Relaxed surfaces of ScIrAs (Pnma)

Miller indices refer to the conventional cell with roughly a = 6.5 Å, b = 4.0 Å, c = 7.5 Å. A slab's termination, or an adsorbate's site, needn't be the most stable one. Unless it was free, the lattice is the bulk crystal's, which may come from another functional.

A (010) slab (8 As, 8 Ir and 8 Sc atoms), relaxed in RPBE with the first 12 atoms held:
24
Lattice="6.5837 0 0 0 7.5883 0 0 0 21.0396" pbc="T T F"
Ir 1.028 0.459 9.497
As 5.052 0.927 9.497
As 1.76 2.868 9.497
Ir 4.32 3.335 9.497
Sc 0.173 5.17 9.497
Sc 3.464 6.213 9.497
Sc 3.119 1.375 11.543
Sc 6.411 2.419 11.543
Ir 2.264 4.253 11.543
As 4.823 4.721 11.543
As 1.532 6.662 11.543
Ir 5.556 7.129 11.543
As 4.628 4.796 7.172
As 1.336 6.586 7.172
Sc 3.026 1.211 7.601
Sc 6.318 2.583 7.601
Ir 2.209 4.307 7.674
Ir 5.5 7.076 7.674
Ir 1.083 0.513 13.366
Ir 4.375 3.281 13.366
Sc 0.266 5.005 13.438
Sc 3.558 6.378 13.438
As 5.248 1.002 13.867
As 1.956 2.792 13.867

A (010) slab with CO added as an adsorbate (8 As, 1 C, 8 Ir, 1 O and 8 Sc atoms), relaxed in RPBE with the first 12 atoms held:
26
Lattice="6.5837 0 0 0 7.5883 0 0 0 21.0396" pbc="T T F"
As 4.628 4.796 5.922
As 1.336 6.586 5.922
Sc 3.026 1.211 6.351
Sc 6.318 2.583 6.351
Ir 2.209 4.307 6.424
Ir 5.5 7.076 6.424
Ir 1.028 0.459 8.247
As 5.052 0.927 8.247
As 1.76 2.868 8.247
Ir 4.32 3.335 8.247
Sc 0.173 5.17 8.247
Sc 3.464 6.213 8.247
As 1.443 6.68 10.236
Sc 6.378 2.391 10.287
As 4.713 4.703 10.256
Sc 3.084 1.518 10.419
Ir 2.104 4.251 10.503
Ir 5.36 7.128 10.486
Ir 0.964 0.585 12.039
Sc 0.129 5.129 12.179
Sc 3.451 6.411 12.215
As 5.096 1.136 12.525
Ir 4.224 3.642 12.477
As 1.757 2.875 12.691
C 4.702 4.15 14.198
O 5.018 4.477 15.285

A (010) slab with CO added as an adsorbate (8 As, 1 C, 8 Ir, 1 O and 8 Sc atoms), relaxed in RPBE with the first 12 atoms held:
26
Lattice="6.5837 0 0 0 7.5883 0 0 0 21.0396" pbc="T T F"
As 4.628 4.796 5.922
As 1.336 6.586 5.922
Sc 3.026 1.211 6.351
Sc 6.318 2.583 6.351
Ir 2.209 4.307 6.424
Ir 5.5 7.076 6.424
Ir 1.028 0.459 8.247
As 5.052 0.927 8.247
As 1.76 2.868 8.247
Ir 4.32 3.335 8.247
Sc 0.173 5.17 8.247
Sc 3.464 6.213 8.247
As 4.726 4.71 10.231
Sc 3.082 1.403 10.296
As 1.417 6.683 10.255
Sc 6.372 2.287 10.411
Ir 2.057 4.263 10.501
Ir 5.39 7.127 10.506
Ir 4.257 3.221 12.036
Sc 0.148 4.967 12.215
Sc 3.442 6.235 12.21
Ir 0.937 0.196 12.431
As 1.8 2.665 12.536
As 5.06 0.933 12.687
C 1.636 7.048 13.976
O 2.261 6.505 14.837

A (010) slab with CO added as an adsorbate (8 As, 1 C, 8 Ir, 1 O and 8 Sc atoms), relaxed in RPBE with the first 12 atoms held:
26
Lattice="6.5837 0 0 0 7.5883 0 0 0 21.0396" pbc="T T F"
As 4.628 4.796 5.922
As 1.336 6.586 5.922
Sc 3.026 1.211 6.351
Sc 6.318 2.583 6.351
Ir 2.209 4.307 6.424
Ir 5.5 7.076 6.424
Ir 1.028 0.459 8.247
As 5.052 0.927 8.247
As 1.76 2.868 8.247
Ir 4.32 3.335 8.247
Sc 0.173 5.17 8.247
Sc 3.464 6.213 8.247
As 1.424 6.666 10.228
Sc 6.369 2.396 10.298
As 4.698 4.697 10.259
Sc 3.078 1.504 10.403
Ir 2.092 4.263 10.514
Ir 5.339 7.115 10.512
Ir 0.964 0.572 12.025
Sc 3.434 6.423 12.218
Sc 0.158 5.175 12.254
Ir 4.225 3.581 12.416
As 5.092 1.128 12.543
As 1.767 2.854 12.68
C 4.977 4.419 13.875
O 5.75 5.061 14.55

A (010) slab (8 As, 8 Ir and 8 Sc atoms), relaxed in RPBE with the first 12 atoms held:
24
Lattice="6.5837 0 0 0 7.5883 0 0 0 21.0396" pbc="T T F"
As 4.628 4.796 5.922
As 1.336 6.586 5.922
Sc 3.026 1.211 6.351
Sc 6.318 2.583 6.351
Ir 2.209 4.307 6.424
Ir 5.5 7.076 6.424
Ir 1.028 0.459 8.247
As 5.052 0.927 8.247
As 1.76 2.868 8.247
Ir 4.32 3.335 8.247
Sc 0.173 5.17 8.247
Sc 3.464 6.213 8.247
As 4.596 4.725 10.242
As 1.299 6.661 10.243
Sc 3.047 1.441 10.362
Sc 6.34 2.354 10.362
Ir 1.963 4.281 10.66
Ir 5.254 7.107 10.657
Ir 0.967 0.522 12.091
Ir 4.259 3.276 12.089
Sc 0.004 5.031 12.229
Sc 3.295 6.354 12.231
As 5.177 1.059 12.772
As 1.887 2.738 12.771
